Relaxed surfaces of CdInGaS4 (I-4)

Miller indices refer to the conventional cell with roughly a = 5.8 Å, c = 10.3 Å. A slab's termination, or an adsorbate's site, needn't be the most stable one. Unless it was free, the lattice is the bulk crystal's, which may come from another functional.

A (100) slab with H added as an adsorbate (3 Cd, 3 Ga, 1 H, 3 In and 12 S atoms, net moment 1 μB), relaxed in r2SCAN+rVV10 with the first 12 atoms held:
22
Lattice="5.7418 0 0 0 10.3029 0 0 0 22.9901" pbc="T T F"
S 4.116 1.24 5.76
S 1.615 3.91 5.885
Ga 2.915 2.51 7.057
Cd 5.467 0.45 7.559
In 0.329 4.618 7.717
S 1.588 1.52 8.748
S 4.153 3.664 8.755
S 1.322 6.627 8.763
S 4.327 8.871 8.866
In 2.871 0.02 10.245
Cd 2.871 5.299 10.245
Ga 0 7.756 10.245
S 4.403 6.661 11.71
S 1.409 8.904 11.654
S 4.058 1.481 11.795
S 1.476 3.849 11.753
Cd 0.334 0.531 12.799
Ga 2.837 2.803 13.254
In 0.128 5.323 13.256
H 1.012 6.344 14.317
S 4.496 3.664 14.536
S 1.26 1.851 14.63

A (100) slab with H added as an adsorbate (3 Cd, 3 Ga, 1 H, 3 In and 12 S atoms), relaxed in r2SCAN+rVV10 with the first 12 atoms held:
22
Lattice="5.7418 0 0 0 10.3029 0 0 0 22.9901" pbc="T T F"
S 4.116 1.24 5.76
S 1.615 3.91 5.885
Ga 2.915 2.51 7.057
Cd 5.467 0.45 7.559
In 0.329 4.618 7.717
S 1.588 1.52 8.748
S 4.153 3.664 8.755
S 1.322 6.627 8.763
S 4.327 8.871 8.866
In 2.871 0.02 10.245
Cd 2.871 5.299 10.245
Ga 0 7.756 10.245
S 1.489 8.803 11.63
S 4.353 6.795 11.732
S 1.637 3.755 11.886
S 4.013 1.341 11.985
In 5.018 4.381 12.368
Cd 0.24 0.219 12.84
Ga 2.777 2.651 13.525
S 4.314 3.709 14.702
S 1.329 1.351 14.781
H 0.306 2.297 14.824

A (100) slab (3 Cd, 3 Ga, 3 In and 12 S atoms), relaxed in r2SCAN+rVV10 with the first 12 atoms held:
21
Lattice="5.7418 0 0 0 10.3029 0 0 0 22.9901" pbc="T T F"
S 4.116 1.24 5.76
S 1.615 3.91 5.885
Ga 2.915 2.51 7.057
Cd 5.467 0.45 7.559
In 0.329 4.618 7.717
S 1.588 1.52 8.748
S 4.153 3.664 8.755
S 1.322 6.627 8.763
S 4.327 8.871 8.866
In 2.871 0.02 10.245
Cd 2.871 5.299 10.245
Ga 0 7.756 10.245
S 1.415 8.87 11.624
S 4.154 1.517 11.745
S 1.59 3.659 11.73
S 4.421 6.627 11.729
In 5.415 4.615 12.765
Cd 0.275 0.449 12.934
Ga 2.828 2.508 13.436
S 4.128 3.914 14.6
S 1.627 1.238 14.733
